Relaxed structures from a DFT study of the coincidence interface of Cu(111) with Al-terminated α-Al2O3(0001)

They can include metastable forms and reference structures, such as a clean host or a free molecule. Learned potentials proposed many of the starting structures, and made any amorphous part.

A slab (Al32Cu54O48), relaxed in r2SCAN with the first 134 atoms held:
134
Lattice="8.8491 2.1896 0 -6.3208 6.5688 0 0 0 29.1444" pbc="T T F"
Cu -1.962 4.081 6.19
Cu -3.228 6.282 6.211
Cu -0.692 1.895 6.186
Cu 1.835 1.907 6.215
Cu 4.354 1.901 6.19
Cu 6.885 1.893 6.161
Cu 0.57 4.079 6.193
Cu 3.088 4.092 6.225
Cu 5.614 4.089 6.184
Cu -5.748 6.286 6.193
Cu -0.698 6.269 6.175
Cu 1.831 6.277 6.185
Cu 4.353 6.285 6.212
Cu 0.586 1.18 8.25
Cu -0.688 3.343 8.227
Cu 6.886 3.35 8.193
Cu -3.232 3.358 8.233
Cu 4.351 3.36 8.246
Cu -1.965 5.542 8.224
Cu 0.572 5.532 8.217
Cu -0.697 7.728 8.199
Cu 1.833 7.739 8.205
Cu 3.096 1.182 8.256
Cu 1.831 3.358 8.293
Cu -4.498 5.56 8.259
Cu 3.084 5.557 8.256
Cu -1.951 2.599 10.242
Cu 5.63 2.62 10.248
Cu 8.178 2.643 10.228
Cu 0.585 6.985 10.22
Cu -3.246 4.831 10.286
Cu -0.707 4.799 10.257
Cu 1.823 4.817 10.338
Cu 4.333 4.827 10.29
Cu -4.456 7.02 10.347
Cu -1.961 7.012 10.265
Cu 3.077 7.01 10.319
Cu 0.562 2.617 10.374
Cu 3.104 2.632 10.363
Cu 6.988 1.835 12.19
Cu -2.019 4.008 12.248
Cu -0.662 6.332 12.23
Cu 5.558 4.137 12.269
Cu -5.722 6.281 12.328
Cu -0.726 1.831 12.441
Cu 4.446 1.916 12.383
Cu 0.512 4.11 12.4
Cu 3.048 4.082 12.428
Cu 1.847 6.242 12.441
Cu 4.352 6.298 12.376
Cu 1.846 1.895 12.472
Cu -3.141 6.294 12.459
Cu 6.306 2.915 14.105
Cu -1.207 5.095 14.113
Al 4.361 1.097 14.874
Al 1.341 4.356 14.885
Al 5.631 5.479 14.85
Al -6.252 6.55 14.887
O 2.851 0.712 15.518
O 0.464 1.521 15.499
O 7.317 1.866 15.511
O 2.379 3.166 15.501
O -0.252 4.054 15.542
O 6.73 4.308 15.521
O -2.644 4.768 15.533
O 4.122 5.096 15.51
O 1.731 5.904 15.485
O -0.852 6.493 15.526
O 3.636 7.551 15.504
O 4.935 2.575 15.557
Al -0.624 2.538 16.447
Al 0.644 6.92 16.439
Al 3.79 3.641 16.464
Al -3.795 5.824 16.461
Al 1.896 1.808 16.677
Al 3.162 6.19 16.669
Al 6.325 2.908 16.821
Al -1.258 5.097 16.823
O -1.028 1.182 17.729
O 3.394 2.272 17.713
O 0.753 2.878 17.705
O -1.61 3.559 17.725
O 5.175 3.97 17.74
O -4.189 4.46 17.709
O 2.817 4.675 17.713
O 0.239 5.564 17.73
O -2.409 6.158 17.738
O -4.767 6.862 17.718
O 2.017 7.26 17.696
O -0.345 7.938 17.723
Al 1.278 4.361 18.606
Al 5.682 5.467 18.623
Al -1.902 7.657 18.622
Al 2.541 8.739 18.606
Al -0.623 2.54 19.043
Al 3.791 3.638 19.039
Al -3.795 5.829 19.038
Al 0.641 6.919 19.039
O 0.406 1.356 19.944
O 4.826 2.453 19.945
O 2.253 3.334 19.941
O -0.119 4.029 19.94
O 6.68 4.431 19.948
O -2.76 4.643 19.945
O 4.304 5.122 19.948
O 1.671 5.736 19.942
O -0.905 6.621 19.947
O -3.28 7.311 19.949
O 3.516 7.712 19.94
O 1.146 8.408 19.939
Al 1.9 1.812 20.965
Al 6.324 2.907 20.965
Al -1.261 5.097 20.965
Al 3.164 6.191 20.965
Al 1.267 4.367 21.196
Al 5.692 5.461 21.204
Al -1.893 7.65 21.203
Al 2.531 8.746 21.196
O 0.969 2.901 22.149
O 2.233 7.28 22.149
O 1.421 0.462 22.151
O 5.847 1.558 22.153
O 3.307 2.073 22.153
O 7.732 3.167 22.15
O -1.738 3.748 22.153
O 5.394 3.995 22.155
O 2.685 4.841 22.151
O 0.147 5.357 22.15
O -2.19 6.184 22.155
O 4.571 6.453 22.153
Al -0.629 2.541 22.417
Al 3.795 3.637 22.42
Al -3.79 5.827 22.42
Al 0.636 6.921 22.417

A slab (Al32Cu54O48), relaxed in r2SCAN with the first 134 atoms held:
134
Lattice="8.8491 2.1896 0 -6.3208 6.5688 0 0 0 29.1444" pbc="T T F"
Cu -1.709 4.068 6.177
Cu -2.977 6.27 6.2
Cu -0.44 1.882 6.183
Cu 2.086 1.893 6.216
Cu 4.607 1.885 6.188
Cu 7.137 1.878 6.16
Cu 0.824 4.068 6.189
Cu 3.342 4.077 6.222
Cu 5.868 4.072 6.176
Cu -5.499 6.273 6.193
Cu -0.444 6.256 6.171
Cu 2.084 6.265 6.183
Cu 4.604 6.272 6.198
Cu -2.979 3.343 8.215
Cu -0.436 3.332 8.216
Cu 4.605 3.342 8.241
Cu 7.139 3.332 8.192
Cu -4.248 5.548 8.246
Cu -1.713 5.53 8.208
Cu 0.827 5.524 8.218
Cu 3.336 5.546 8.246
Cu -0.443 7.712 8.202
Cu 2.084 7.727 8.213
Cu 0.834 1.166 8.253
Cu 3.348 1.165 8.256
Cu 2.084 3.346 8.29
Cu -0.422 0.437 10.243
Cu -1.701 2.58 10.224
Cu -0.453 4.792 10.239
Cu 0.838 6.978 10.243
Cu 5.883 2.598 10.254
Cu -2.993 4.818 10.259
Cu 2.079 4.806 10.338
Cu 4.584 4.812 10.268
Cu -4.208 7.005 10.348
Cu -1.703 6.993 10.265
Cu 3.333 7 10.314
Cu 0.81 2.605 10.364
Cu 3.354 2.618 10.357
Cu 7.24 1.842 12.237
Cu -1.758 3.985 12.203
Cu 5.805 4.125 12.243
Cu -5.472 6.261 12.34
Cu -0.398 6.303 12.251
Cu 4.615 6.28 12.349
Cu -0.469 1.823 12.441
Cu 4.673 1.888 12.379
Cu 0.756 4.098 12.378
Cu 3.305 4.076 12.435
Cu 2.103 6.237 12.438
Cu -2.895 6.274 12.435
Cu 2.093 1.887 12.465
Cu 6.296 2.85 14.108
Cu -1.215 5.131 14.105
Al 4.35 1.086 14.87
Al 1.336 4.341 14.889
Al 5.627 5.459 14.85
Al -6.262 6.534 14.88
O 0.455 1.507 15.491
O 7.314 1.846 15.521
O 2.373 3.15 15.501
O -0.264 4.043 15.527
O 6.725 4.284 15.509
O -2.652 4.754 15.524
O 4.116 5.078 15.507
O 1.725 5.888 15.489
O -0.862 6.487 15.536
O -3.479 7.268 15.516
O 3.627 7.536 15.5
O 4.927 2.558 15.563
Al -0.633 2.525 16.437
Al 0.638 6.903 16.445
Al 3.783 3.626 16.466
Al -3.802 5.808 16.456
Al 1.887 1.792 16.675
Al 3.155 6.175 16.667
Al 6.319 2.893 16.822
Al -1.266 5.082 16.818
O -1.034 1.168 17.726
O 3.386 2.256 17.713
O 0.744 2.864 17.698
O -1.619 3.543 17.717
O 5.169 3.955 17.739
O -4.196 4.444 17.704
O 2.81 4.66 17.712
O 0.231 5.547 17.729
O -2.417 6.142 17.735
O -4.775 6.846 17.715
O 2.011 7.243 17.699
O -0.351 7.924 17.727
Al 1.27 4.345 18.604
Al 5.675 5.453 18.62
Al -1.91 7.641 18.621
Al 2.534 8.724 18.604
Al -0.63 2.524 19.037
Al 3.784 3.623 19.039
Al -3.802 5.814 19.035
Al 0.634 6.904 19.04
O 0.399 1.342 19.94
O 4.819 2.438 19.945
O 2.245 3.318 19.939
O -0.126 4.014 19.937
O 6.673 4.416 19.944
O -2.767 4.628 19.941
O 4.297 5.107 19.946
O 1.663 5.72 19.942
O -0.912 6.605 19.946
O -3.287 7.296 19.947
O 3.51 7.697 19.939
O 1.139 8.393 19.938
Al 1.892 1.796 20.962
Al 6.317 2.892 20.963
Al -1.268 5.081 20.962
Al 3.156 6.176 20.963
Al 1.26 4.352 21.194
Al 5.685 5.446 21.201
Al -1.9 7.635 21.202
Al 2.524 8.731 21.194
O 1.413 0.447 22.149
O 0.962 2.886 22.146
O 7.725 3.152 22.148
O -1.745 3.732 22.15
O 2.678 4.826 22.149
O 0.14 5.341 22.148
O 2.226 7.265 22.147
O 5.84 1.543 22.152
O 3.299 2.058 22.152
O 5.387 3.98 22.153
O -2.198 6.169 22.153
O 4.564 6.437 22.151
Al -0.636 2.526 22.414
Al 3.788 3.622 22.418
Al -3.797 5.812 22.417
Al 0.629 6.905 22.415

A slab (Al32Cu56O48), relaxed in r2SCAN with the first 136 atoms held:
136
Lattice="8.8491 2.1896 0 -6.3208 6.5688 0 0 0 29.1444" pbc="T T F"
Cu -3.77 4.392 5.966
Cu 6.34 4.389 5.973
Cu 1.283 4.39 5.95
Cu 0.017 2.193 5.958
Cu 2.543 2.201 5.959
Cu 5.076 2.2 5.973
Cu 7.604 2.2 5.973
Cu -1.242 4.393 5.959
Cu 3.819 4.391 5.958
Cu -5.037 6.575 5.966
Cu -2.513 6.58 5.966
Cu 0.015 6.584 5.958
Cu 2.549 6.575 5.959
Cu -1.254 1.464 8.018
Cu 1.281 1.466 7.99
Cu 3.795 1.473 8
Cu -2.498 3.673 8
Cu 0.023 3.651 7.991
Cu 2.553 3.668 7.991
Cu 5.085 3.655 8.018
Cu -3.773 5.849 8.036
Cu 1.274 5.85 7.991
Cu 3.817 5.849 7.99
Cu -1.247 5.854 7.99
Cu 0.018 8.049 8.018
Cu 2.553 8.023 8
Cu 0.017 0.701 10.023
Cu -1.254 2.925 10.05
Cu 1.321 2.94 10.034
Cu 3.82 2.924 10.05
Cu 0.01 5.082 10.034
Cu 2.52 5.146 10.034
Cu 5.111 5.137 10.023
Cu -1.278 7.331 10.023
Cu 1.284 7.32 10.05
Cu 2.519 0.755 10.091
Cu -2.482 5.137 10.091
Cu 3.814 7.277 10.091
Cu 6.34 2.93 10.155
Cu 0.087 2.139 11.946
Cu 3.83 4.479 11.946
Cu -0.067 6.551 11.946
Cu -3.74 4.368 12.143
Cu -5.073 6.561 12.143
Cu -2.507 6.619 12.143
Cu 2.578 2.237 12.187
Cu 5.065 2.184 12.248
Cu 7.623 2.198 12.248
Cu -1.228 4.344 12.187
Cu 1.283 4.39 12.225
Cu 6.332 4.407 12.248
Cu 2.5 6.587 12.187
Cu -0.752 2.685 13.979
Cu 3.777 3.479 13.979
Cu -3.773 5.849 14.002
Cu 0.825 7.005 13.979
Al 0.022 0.033 14.74
Al -3.162 3.286 14.74
Al -1.859 7.66 14.74
Al 1.283 4.39 14.772
O -1.037 1.195 15.483
O 3.399 2.247 15.523
O 0.784 2.887 15.488
O -1.63 3.628 15.523
O 5.21 3.977 15.483
O -4.197 4.465 15.495
O 2.834 4.708 15.488
O 0.232 5.573 15.488
O -2.363 6.174 15.495
O -4.76 6.908 15.495
O 2.081 7.293 15.523
O -0.322 7.997 15.483
Al 1.906 1.836 16.42
Al 6.34 2.93 16.406
Al -1.239 5.128 16.42
Al 3.184 6.205 16.42
Al -0.617 2.565 16.75
Al 3.813 3.656 16.75
Al -3.773 5.849 16.756
Al 0.654 6.947 16.75
O 2.89 0.809 17.702
O 0.536 1.5 17.697
O 7.319 1.908 17.695
O 4.965 2.593 17.695
O 2.312 3.195 17.696
O -0.266 4.096 17.696
O 6.736 4.289 17.695
O -2.621 4.788 17.702
O 4.16 5.187 17.697
O 1.804 5.877 17.696
O -0.846 6.482 17.697
O 3.581 7.571 17.702
Al 0.019 0.009 18.59
Al 4.443 1.106 18.59
Al -3.14 3.295 18.59
Al 1.283 4.39 18.591
Al 1.915 1.834 19.017
Al 6.34 2.93 19.011
Al -1.245 5.12 19.017
Al 3.18 6.214 19.017
O 1.405 0.349 19.921
O -0.967 1.042 19.919
O 5.831 1.444 19.919
O 3.457 2.138 19.92
O 0.882 3.019 19.919
O -1.754 3.633 19.92
O 5.308 4.114 19.919
O -4.127 4.326 19.921
O 2.67 4.727 19.919
O 0.297 5.422 19.919
O -2.277 6.304 19.921
O 2.147 7.398 19.92
Al -0.613 2.564 20.94
Al 3.812 3.66 20.94
Al -3.773 5.849 20.941
Al 0.651 6.944 20.94
Al 0.019 0.011 21.176
Al 4.444 1.105 21.176
Al -3.141 3.294 21.176
Al 1.283 4.39 21.176
O 0.317 1.476 22.128
O -2.02 2.304 22.128
O 4.742 2.571 22.128
O 2.404 3.399 22.127
O -0.135 3.914 22.127
O -2.843 4.76 22.128
O 4.29 5.009 22.128
O -5.181 5.588 22.128
O 1.581 5.856 22.127
O -0.756 6.683 22.128
O -3.295 7.199 22.128
O 1.129 8.294 22.128
Al 1.915 1.835 22.394
Al 6.34 2.93 22.395
Al -1.245 5.12 22.394
Al 3.18 6.214 22.394

A slab (Al32Cu57O48), relaxed in r2SCAN with the first 137 atoms held:
137
Lattice="8.8491 2.1896 0 -6.3208 6.5688 0 0 0 29.1444" pbc="T T F"
Cu -2.685 2.844 5.867
Cu -3.95 5.034 5.853
Cu 3.632 5.034 5.844
Cu 1.105 0.653 5.88
Cu -0.159 2.841 5.886
Cu 2.36 2.84 5.861
Cu 4.891 2.841 5.854
Cu 7.422 2.849 5.876
Cu -1.418 5.032 5.866
Cu 1.1 5.036 5.862
Cu -2.69 7.216 5.866
Cu -0.163 7.227 5.862
Cu 2.363 7.228 5.86
Cu -1.428 2.114 7.941
Cu 1.106 2.108 7.926
Cu 3.616 2.098 7.892
Cu 6.149 2.127 7.899
Cu -2.681 4.31 7.89
Cu -0.158 4.302 7.917
Cu 2.371 4.311 7.882
Cu 4.9 4.294 7.886
Cu -3.948 6.492 7.923
Cu -1.414 6.486 7.907
Cu 1.096 6.499 7.909
Cu 3.632 6.498 7.873
Cu 2.362 8.687 7.907
Cu 4.875 1.381 9.925
Cu 3.635 3.538 9.902
Cu 1.15 3.598 9.945
Cu -5.228 5.769 9.944
Cu 2.369 5.784 9.939
Cu 4.911 5.752 9.893
Cu 1.078 7.986 9.943
Cu -0.156 1.372 9.993
Cu 2.346 1.37 10.03
Cu -1.453 3.593 9.979
Cu 6.163 3.584 10.021
Cu -0.145 5.728 9.995
Cu -2.661 5.774 9.972
Cu -0.087 2.936 11.881
Cu -3.947 4.967 11.894
Cu 3.679 4.952 11.854
Cu -0.233 7.236 11.921
Cu 4.905 2.794 12.014
Cu 2.291 7.298 11.965
Cu 2.366 2.852 12.075
Cu -1.426 5.037 12.135
Cu -2.673 7.244 12.105
Cu 1.072 0.654 12.18
Cu -2.68 2.839 12.204
Cu 7.44 2.868 12.151
Cu 1.164 5.052 12.198
Cu 3.457 6.308 13.729
Cu -0.873 2.34 13.917
Cu 3.765 3.673 13.918
Cu -3.81 6.137 13.892
Cu 0.822 6.816 13.925
Al 1.225 4.315 14.744
Al -1.887 7.638 14.727
Al 2.517 8.741 14.74
Al 5.701 5.427 14.77
O -1.072 1.124 15.52
O 3.365 2.237 15.475
O 0.749 2.817 15.463
O -1.625 3.578 15.511
O 5.183 3.938 15.507
O 2.769 4.683 15.511
O 0.205 5.512 15.504
O -2.401 6.133 15.48
O 4.595 6.582 15.496
O -4.8 6.858 15.522
O 2.062 7.236 15.532
O -0.339 7.949 15.453
Al 1.885 1.803 16.407
Al 6.298 2.869 16.417
Al -1.278 5.08 16.411
Al 3.143 6.156 16.495
Al -0.643 2.521 16.744
Al 3.784 3.606 16.74
Al -3.805 5.813 16.742
Al 0.611 6.893 16.74
O 2.863 0.77 17.695
O 0.507 1.456 17.7
O 7.284 1.851 17.698
O 4.931 2.541 17.694
O 2.281 3.153 17.691
O -0.299 4.05 17.7
O 6.705 4.239 17.702
O -2.661 4.738 17.689
O 4.121 5.131 17.718
O 1.764 5.84 17.721
O -0.884 6.434 17.693
O 3.557 7.525 17.718
Al 1.248 4.34 18.596
Al 5.679 5.436 18.593
Al -1.912 7.626 18.592
Al 2.513 8.725 18.592
Al 1.882 1.787 19.012
Al 6.307 2.883 19.016
Al -1.277 5.073 19.013
Al 3.147 6.168 19.047
O 3.424 2.091 19.921
O 0.852 2.972 19.922
O 7.849 3.184 19.922
O -1.787 3.587 19.921
O 5.275 4.066 19.925
O 2.636 4.678 19.931
O 0.263 5.374 19.926
O -2.311 6.256 19.919
O 4.692 6.469 19.93
O -4.947 6.871 19.924
O 2.113 7.354 19.931
O -0.523 7.965 19.922
Al -0.645 2.518 20.941
Al 3.779 3.611 20.947
Al -3.805 5.804 20.946
Al 0.617 6.897 20.947
Al 1.25 4.342 21.182
Al 5.676 5.437 21.181
Al -1.91 7.627 21.176
Al 2.515 8.722 21.181
O 0.284 1.43 22.131
O -2.052 2.257 22.13
O 4.709 2.523 22.131
O 2.371 3.351 22.134
O -0.168 3.866 22.131
O -2.875 4.714 22.133
O 4.257 4.963 22.134
O -5.213 5.541 22.134
O 1.548 5.809 22.135
O -0.79 6.637 22.13
O -3.327 7.152 22.129
O 1.096 8.247 22.134
Al 1.883 1.787 22.398
Al 6.307 2.884 22.397
Al -1.277 5.073 22.397
Al 3.147 6.168 22.405

A slab (Al32Cu57O48), relaxed in r2SCAN with the first 137 atoms held:
137
Lattice="8.8491 2.1896 0 -6.3208 6.5688 0 0 0 29.1444" pbc="T T F"
Cu -3.145 5.502 5.847
Cu -1.878 3.317 5.857
Cu 1.915 1.13 5.847
Cu 4.441 1.128 5.841
Cu 3.174 3.323 5.847
Cu 5.706 3.314 5.847
Cu -0.618 5.509 5.846
Cu 0.655 7.698 5.847
Cu -0.615 1.129 5.858
Cu 0.648 3.318 5.857
Cu 1.913 5.508 5.858
Cu 4.441 5.507 5.858
Cu 3.179 7.697 5.859
Cu 0.656 0.41 7.888
Cu -0.615 2.588 7.924
Cu 1.912 2.589 7.886
Cu 4.436 2.587 7.881
Cu 6.972 2.587 7.886
Cu -4.413 4.771 7.903
Cu -1.88 4.775 7.885
Cu 0.635 4.778 7.886
Cu 3.175 4.785 7.903
Cu 5.712 4.765 7.886
Cu -3.141 6.961 7.88
Cu -0.612 6.972 7.88
Cu 1.921 6.965 7.903
Cu 3.179 1.828 9.932
Cu 5.681 1.867 9.933
Cu -3.141 4.008 9.922
Cu 4.444 4.049 9.929
Cu 1.878 4.062 9.921
Cu -4.415 6.236 9.932
Cu 0.649 6.231 9.929
Cu -1.858 6.251 9.93
Cu 1.942 8.443 9.925
Cu 0.668 1.873 9.98
Cu 6.975 4.022 9.976
Cu -0.639 4.053 9.979
Cu 3.178 6.234 10.021
Cu 3.095 3.303 11.854
Cu -3.095 5.444 11.856
Cu 0.674 7.763 11.864
Cu 1.933 1.123 12.04
Cu 5.701 3.297 12.032
Cu -0.631 5.52 12.031
Cu -0.584 1.111 12.055
Cu -1.902 3.291 12.06
Cu 0.638 3.343 12.068
Cu 4.492 5.449 12.088
Cu 1.839 5.485 12.078
Cu 3.194 7.754 12.091
Cu 4.44 1.127 12.236
Cu -0.625 2.562 13.948
Cu 4.118 3.578 13.864
Cu -3.886 6.143 13.869
Cu 3.168 6.209 13.894
Cu 0.436 6.711 13.87
Al 8.832 2.2 14.719
Al -3.137 3.301 14.718
Al 1.273 4.356 14.717
Al 4.43 1.096 14.779
O -1.054 1.175 15.484
O 3.378 2.289 15.49
O 0.783 2.877 15.486
O -1.61 3.616 15.484
O 5.223 3.993 15.503
O -4.23 4.432 15.499
O 2.8 4.737 15.496
O 0.222 5.53 15.501
O -2.4 6.155 15.486
O -4.798 6.902 15.505
O 2.077 7.256 15.499
O -0.331 7.978 15.489
Al 1.906 1.834 16.412
Al 6.332 2.912 16.412
Al -1.269 5.109 16.41
Al 3.165 6.204 16.506
Al -0.627 2.555 16.74
Al 3.803 3.649 16.729
Al -3.79 5.844 16.731
Al 0.634 6.929 16.731
O 2.879 0.803 17.691
O 0.525 1.493 17.696
O 7.311 1.89 17.69
O 4.952 2.584 17.69
O 2.301 3.193 17.69
O -0.284 4.084 17.695
O 6.727 4.277 17.695
O -2.644 4.771 17.689
O 4.139 5.168 17.717
O 1.781 5.878 17.718
O -0.864 6.467 17.69
O 3.575 7.564 17.718
Al 0.005 0.005 18.592
Al -3.151 3.282 18.591
Al 1.265 4.377 18.591
Al -1.891 7.664 18.584
Al 1.902 1.825 19.011
Al 6.325 2.918 19.011
Al -1.26 5.109 19.011
Al 3.165 6.204 19.049
O -0.982 1.031 19.919
O 3.444 2.128 19.916
O 0.869 3.008 19.919
O -1.769 3.623 19.919
O 5.295 4.103 19.922
O -4.139 4.316 19.929
O 2.654 4.715 19.929
O 0.281 5.41 19.922
O -2.294 6.293 19.916
O -4.929 6.909 19.923
O 2.131 7.391 19.929
O -0.504 8 19.916
Al -0.627 2.554 20.939
Al 3.798 3.648 20.944
Al -3.787 5.84 20.943
Al 0.635 6.933 20.944
Al -3.155 3.284 21.18
Al 1.269 4.378 21.18
Al -6.317 6.569 21.18
Al -1.892 7.663 21.171
O 0.302 1.466 22.129
O -2.034 2.293 22.129
O 4.727 2.559 22.126
O 2.39 3.387 22.132
O -0.15 3.903 22.129
O -2.857 4.751 22.131
O 4.275 4.999 22.132
O -5.195 5.577 22.132
O 1.567 5.845 22.132
O -0.772 6.673 22.126
O -3.309 7.189 22.126
O 1.114 8.283 22.132
Al 1.901 1.823 22.394
Al 6.325 2.92 22.394
Al -1.259 5.109 22.394
Al 3.165 6.203 22.405

A slab (Al32Cu52O48), relaxed in r2SCAN with the first 132 atoms held:
132
Lattice="8.8491 2.1896 0 -6.3208 6.5688 0 0 0 29.1444" pbc="T T F"
Cu -4.43 6.921 6.838
Cu -3.168 4.736 6.894
Cu 0.615 2.547 6.838
Cu 3.154 2.554 6.838
Cu -1.908 2.546 6.894
Cu 8.218 2.545 6.859
Cu 5.688 2.556 6.883
Cu -0.654 4.741 6.883
Cu 1.879 4.729 6.859
Cu 4.414 4.74 6.894
Cu -1.909 6.937 6.859
Cu 0.622 6.927 6.883
Cu 3.153 6.915 6.883
Cu 1.886 1.818 8.827
Cu -0.644 1.816 8.907
Cu 4.421 1.85 8.912
Cu 6.961 1.833 8.907
Cu 0.591 3.997 8.912
Cu 3.15 4.009 8.907
Cu -5.674 6.175 8.912
Cu -3.168 6.196 8.907
Cu -0.664 6.205 8.907
Cu 1.89 6.174 8.907
Cu -1.921 3.982 8.955
Cu 5.665 4.033 8.955
Cu 4.444 6.196 8.955
Cu 0.648 1.099 10.887
Cu 3.128 1.104 10.887
Cu 1.883 3.25 10.887
Cu 0.574 5.473 10.927
Cu 1.905 7.612 10.927
Cu -0.613 7.695 10.927
Cu -0.709 3.239 11.024
Cu 4.415 3.355 11.024
Cu 6.895 3.351 10.962
Cu -4.367 5.428 11.024
Cu -1.946 5.388 10.962
Cu 3.239 5.472 10.962
Cu 5.679 5.467 11.979
Cu 8.211 2.576 12.808
Cu 1.909 4.72 12.808
Cu -1.932 6.916 12.808
Cu 3.158 2.515 13.006
Cu 0.647 2.571 13.006
Cu 5.683 2.599 12.997
Cu -0.688 4.715 12.997
Cu -4.467 6.936 13.006
Cu 0.622 6.927 13.016
Cu 3.193 6.897 12.997
Cu -1.71 2.48 13.912
Cu 4.258 4.602 13.912
Cu -3.209 4.941 13.912
Al 8.834 2.2 15.091
Al 1.272 4.368 15.091
Al -1.918 7.643 15.091
O -1.101 1.188 15.768
O 3.347 2.237 15.792
O 0.793 2.873 15.792
O -1.636 3.609 15.794
O 5.199 3.973 15.794
O -4.224 4.44 15.794
O 2.834 4.72 15.768
O 0.223 5.531 15.795
O -2.395 6.114 15.768
O -4.801 6.912 15.792
O 2.03 7.279 15.795
O -0.387 7.97 15.795
Al 5.679 5.467 16.555
Al 1.886 1.818 16.682
Al 6.306 2.854 16.664
Al -1.221 5.127 16.664
Al 3.103 6.231 16.664
Al -0.577 2.549 16.929
Al 3.751 3.585 16.929
Al -3.836 5.888 16.929
Al 0.622 6.927 16.921
O 6.658 4.368 17.905
O -2.708 4.675 17.905
O 4.238 5.169 17.905
O 2.858 0.776 17.988
O 0.499 1.497 17.988
O 7.277 1.904 17.982
O 4.93 2.589 17.999
O 2.303 3.18 17.988
O -0.304 4.068 17.999
O 1.794 5.865 17.982
O -0.884 6.443 17.982
O 3.561 7.555 17.999
Al 8.835 2.194 18.849
Al 1.266 4.37 18.849
Al -1.914 7.648 18.849
Al 5.679 5.467 19.055
Al 1.886 1.818 19.283
Al 6.292 2.881 19.284
Al -1.237 5.102 19.284
Al 3.132 6.229 19.284
O 3.427 2.114 20.207
O 0.859 3.004 20.207
O 7.832 3.232 20.187
O -1.787 3.635 20.238
O 5.297 4.09 20.238
O 2.667 4.719 20.187
O 0.284 5.405 20.203
O -2.312 6.26 20.187
O 4.678 6.486 20.238
O -4.948 6.904 20.207
O 2.109 7.394 20.203
O -0.526 7.981 20.203
Al -0.636 2.545 21.228
Al 3.778 3.638 21.228
Al -3.804 5.838 21.228
Al 0.622 6.927 21.22
Al 1.257 4.373 21.444
Al -1.907 7.654 21.444
Al 2.516 8.753 21.444
Al 5.679 5.467 21.551
O 0.287 1.455 22.406
O -2.039 2.279 22.449
O 4.713 2.551 22.408
O 2.373 3.384 22.406
O -0.162 3.899 22.408
O -2.871 4.756 22.449
O 4.249 4.987 22.449
O -5.213 5.572 22.408
O 1.548 5.836 22.406
O -0.786 6.67 22.406
O -3.321 7.182 22.406
O 1.104 8.274 22.406
Al 1.886 1.818 22.657
Al 6.311 2.9 22.685
Al -1.263 5.108 22.685
Al 3.14 6.203 22.685

A slab (Al32Cu53O48), relaxed in r2SCAN with the first 133 atoms held:
133
Lattice="8.8491 2.1896 0 -6.3208 6.5688 0 0 0 29.1444" pbc="T T F"
Cu 0.404 4.576 6.633
Cu -0.865 6.76 6.615
Cu -0.85 2.378 6.636
Cu 1.668 2.385 6.638
Cu 4.198 2.382 6.603
Cu 6.732 2.38 6.641
Cu -2.119 4.561 6.631
Cu 2.93 4.577 6.621
Cu 5.468 4.569 6.615
Cu -3.392 6.757 6.626
Cu 1.67 6.766 6.637
Cu 4.201 6.761 6.646
Cu 0.412 0.191 6.656
Cu 2.937 1.654 8.644
Cu 4.198 3.844 8.642
Cu 0.414 1.647 8.697
Cu 5.462 1.649 8.657
Cu -3.379 3.836 8.678
Cu -0.846 3.833 8.681
Cu 1.661 3.849 8.675
Cu 6.734 3.843 8.658
Cu -4.644 6.027 8.711
Cu -2.135 6.011 8.654
Cu 2.93 6.039 8.666
Cu 0.387 6.052 8.664
Cu 1.676 8.217 8.706
Cu -0.873 0.944 10.735
Cu 1.704 0.941 10.745
Cu -2.096 3.093 10.733
Cu 2.935 3.113 10.685
Cu 5.477 3.123 10.69
Cu -0.87 5.283 10.71
Cu 1.63 5.35 10.687
Cu 4.188 5.312 10.698
Cu -2.125 7.448 10.658
Cu 0.405 3.079 10.77
Cu -3.385 5.274 10.778
Cu 0.402 7.523 10.768
Cu 2.945 7.481 10.782
Cu 4.252 2.264 12.635
Cu 2.828 4.647 12.642
Cu 0.402 0.286 12.707
Cu 0.389 4.553 12.729
Cu 5.447 4.592 12.729
Cu -0.858 6.723 12.746
Cu 6.767 2.46 12.843
Cu -2.083 4.473 12.802
Cu -3.361 6.736 12.823
Cu 1.709 2.425 12.853
Cu 1.672 6.834 12.881
Cu 4.212 6.771 12.89
Cu -0.644 2.49 14.013
Cu 3.927 3.687 14.418
Al -3.103 3.375 15.133
Al 1.315 4.447 15.127
Al -1.807 7.634 15.128
Al -6.226 6.536 15.154
O -0.999 1.209 15.69
O 0.857 2.889 15.716
O -1.511 3.632 15.716
O -4.21 4.494 15.744
O -2.316 6.138 15.747
O 2.108 7.219 15.737
O -0.272 8.057 15.739
O 3.469 2.292 15.794
O 5.277 4.04 15.829
O 2.881 4.707 15.81
O 0.237 5.585 15.761
O -4.69 6.954 15.755
Al 1.964 1.848 16.684
Al 6.402 2.936 16.687
Al -1.197 5.134 16.687
Al 3.223 6.234 16.711
Al -3.727 5.869 16.922
Al 0.692 6.956 16.917
Al -0.555 2.581 16.977
Al 3.866 3.672 17.094
O 2.947 0.824 17.949
O 0.58 1.518 17.946
O 7.38 1.916 17.93
O 6.797 4.306 17.943
O -2.579 4.791 17.937
O 5.022 2.607 17.986
O 2.353 3.208 17.972
O -0.217 4.098 17.952
O 4.207 5.205 17.991
O 1.845 5.895 17.955
O -0.79 6.496 17.955
O 3.637 7.594 17.956
Al 0.072 0.021 18.84
Al -3.081 3.314 18.856
Al 1.324 4.414 18.857
Al -1.827 7.674 18.852
Al 1.965 1.845 19.278
Al 6.395 2.938 19.279
Al -1.196 5.136 19.267
Al 3.23 6.234 19.284
O 1.456 0.361 20.178
O -0.915 1.056 20.173
O 3.507 2.15 20.183
O 0.933 3.032 20.182
O -1.703 3.649 20.176
O 5.364 4.128 20.183
O -4.076 4.342 20.187
O 2.719 4.743 20.186
O 0.344 5.433 20.182
O -2.227 6.315 20.179
O 2.194 7.414 20.179
O -0.437 8.023 20.184
Al -0.562 2.579 21.199
Al 3.863 3.673 21.204
Al -3.723 5.863 21.202
Al 0.701 6.957 21.202
Al 0.069 0.024 21.432
Al 4.495 1.119 21.437
Al -3.091 3.309 21.439
Al 1.334 4.401 21.44
O 0.367 1.489 22.385
O -1.969 2.317 22.386
O 4.793 2.584 22.39
O 2.455 3.412 22.392
O -0.085 3.927 22.39
O -2.792 4.775 22.391
O 4.341 5.023 22.392
O -5.132 5.602 22.387
O 1.631 5.869 22.389
O -0.706 6.697 22.39
O -3.245 7.212 22.387
O 1.18 8.308 22.387
Al 1.965 1.848 22.654
Al 6.391 2.944 22.655
Al -1.194 5.133 22.657
Al 3.23 6.228 22.656
